Relaxed structures: Pm-3m TbHg(100) on P63mc InN(10-10)

3 cells of TbHg(100) on 2 of InN(10-10), with [010] along [1-210]; the film is strained by +3.3% and −4.2% in the plane and +0.7% along its normal. The learned potential PET-MAD placed the film on the substrate, for up to three pairs of terminations. DFT then relaxed up to 6 Å on each side of the interface, with the rest of the substrate held and the rest of the film rigid, and the same atoms of each slab alone.

The interface (12 Hg, 32 In, 32 N and 12 Tb atoms), relaxed in r2SCAN+rVV10:
88
Lattice="3.5404 0 0 0 11.4461 0 0 0 51.2" pbc="T T F"
N 1.769 3.538 6.89
N 1.769 9.261 6.89
In 1.768 5.551 7.179
In 1.768 11.274 7.179
In 0 2.881 7.821
In 0 8.604 7.821
N 3.539 0.724 7.905
N 3.539 6.447 7.905
N 3.54 3.559 9.938
N 3.54 9.282 9.938
In 3.539 5.714 10.006
In 3.539 11.437 10.006
N 1.769 0.715 10.966
In 1.77 2.888 10.956
N 1.769 6.438 10.966
In 1.77 8.611 10.956
In 1.77 0.011 13.011
N 1.77 3.566 13.011
In 1.77 5.734 13.011
N 1.77 9.289 13.011
N 0 0.705 14.033
In 0 2.872 14.033
N 0 6.428 14.033
In 0 8.595 14.033
In 0 0.011 16.077
N 0 3.566 16.077
In 0 5.734 16.077
N 0 9.289 16.077
N 1.77 0.705 17.099
In 1.77 2.872 17.099
N 1.77 6.428 17.099
In 1.77 8.595 17.099
In 1.77 0.011 19.143
N 1.77 3.566 19.143
In 1.77 5.734 19.143
N 1.77 9.289 19.143
N 0 0.705 20.165
In 0 2.872 20.165
N 0 6.428 20.165
In 0 8.595 20.165
In 0 0.011 22.209
N 0 3.566 22.209
In 0 5.734 22.209
N 0 9.289 22.209
N 1.77 0.705 23.231
In 1.77 2.872 23.231
N 1.77 6.428 23.231
In 1.77 8.595 23.231
In 1.771 11.444 25.235
N 1.772 3.589 25.269
In 1.771 5.744 25.278
N 1.77 9.278 25.291
N 0 0.758 26.24
In 0.001 2.932 26.29
In 0 8.569 26.297
N 0 6.405 26.38
In 0.001 0.057 28.197
N 0 9.345 28.304
N 0.004 3.521 28.364
In 0.001 5.703 28.402
In 1.77 8.929 29.471
N 1.77 0.373 29.616
In 1.775 2.915 29.566
N 1.77 6.57 29.689
Tb 3.538 6.982 31.221
Tb 3.539 11.321 31.168
Tb 0.009 3.461 32.113
Hg 1.771 9.202 33.024
Hg 1.775 1.374 33.44
Hg 1.774 5.552 33.469
Tb 0.004 10.996 35.146
Tb 0.004 7.42 35.161
Tb 0.002 3.466 35.347
Hg 1.773 1.57 37.039
Hg 1.773 5.385 37.039
Hg 1.773 9.201 37.039
Tb 0.003 3.478 38.899
Tb 0.003 7.293 38.899
Tb 0.003 11.108 38.899
Hg 1.776 1.575 40.758
Hg 1.776 5.39 40.758
Hg 1.776 9.205 40.758
Tb 0.001 3.473 42.647
Tb 0.001 7.288 42.647
Tb 0.001 11.104 42.647
Hg 1.771 1.564 44.314
Hg 1.771 5.379 44.314
Hg 1.771 9.194 44.314

The slab of P63mc InN(10-10) alone (32 In and 32 N atoms), relaxed in r2SCAN+rVV10:
64
Lattice="3.5404 0 0 0 11.4461 0 0 0 35.84" pbc="T T F"
N 1.769 3.538 6.687
N 1.769 9.261 6.687
In 1.768 5.551 6.976
In 1.768 11.274 6.976
In 0 2.881 7.618
In 0 8.604 7.618
N 3.539 0.724 7.702
N 3.539 6.447 7.702
N 3.54 3.559 9.735
N 3.54 9.282 9.735
In 3.539 5.714 9.803
In 3.539 11.437 9.803
N 1.769 0.715 10.763
In 1.77 2.888 10.753
N 1.769 6.438 10.763
In 1.77 8.611 10.753
In 1.77 0.011 12.808
N 1.77 3.566 12.808
In 1.77 5.734 12.808
N 1.77 9.289 12.808
N 0 0.705 13.83
In 0 2.872 13.83
N 0 6.428 13.83
In 0 8.595 13.83
In 0 0.011 15.874
N 0 3.566 15.874
In 0 5.734 15.874
N 0 9.289 15.874
N 1.77 0.705 16.896
In 1.77 2.872 16.896
N 1.77 6.428 16.896
In 1.77 8.595 16.896
In 1.77 0.011 18.94
N 1.77 3.566 18.94
In 1.77 5.734 18.94
N 1.77 9.289 18.94
N 0 0.705 19.962
In 0 2.872 19.962
N 0 6.428 19.962
In 0 8.595 19.962
In 0 0.011 22.006
N 0 3.566 22.006
In 0 5.734 22.006
N 0 9.289 22.006
N 1.77 0.705 23.029
In 1.77 2.872 23.029
N 1.77 6.428 23.029
In 1.77 8.595 23.029
In 1.77 0.028 25.088
N 1.77 3.579 25.07
In 1.77 5.751 25.088
N 1.77 9.302 25.071
In 0 2.856 26.042
In 0 8.579 26.042
N 0 0.7 26.099
N 0 6.424 26.099
N 0 3.59 28.131
N 0 9.313 28.131
In 0 0.023 28.22
In 0 5.746 28.22
In 1.771 2.7 28.884
In 1.771 8.423 28.884
N 1.77 0.678 29.151
N 1.77 6.402 29.151

The strained slab of Pm-3m TbHg(100) alone (12 Hg and 12 Tb atoms), relaxed in r2SCAN+rVV10:
24
Lattice="3.5404 0 0 0 11.4461 0 0 0 25.92" pbc="T T F"
Tb 0.005 3.542 6.7
Tb 0.005 7.357 6.7
Tb 0.005 11.173 6.7
Hg 1.775 1.635 8.287
Hg 1.775 5.45 8.287
Hg 1.775 9.265 8.287
Tb 0.004 3.542 10.259
Tb 0.004 7.357 10.259
Tb 0.004 11.173 10.259
Hg 1.774 1.634 12.065
Hg 1.774 5.45 12.065
Hg 1.774 9.265 12.065
Tb 0.004 3.542 13.925
Tb 0.004 7.357 13.925
Tb 0.004 11.173 13.925
Hg 1.777 1.639 15.784
Hg 1.777 5.454 15.784
Hg 1.777 9.27 15.784
Tb 0.002 3.538 17.673
Tb 0.002 7.353 17.673
Tb 0.002 11.168 17.673
Hg 1.772 1.628 19.34
Hg 1.772 5.444 19.34
Hg 1.772 9.259 19.34
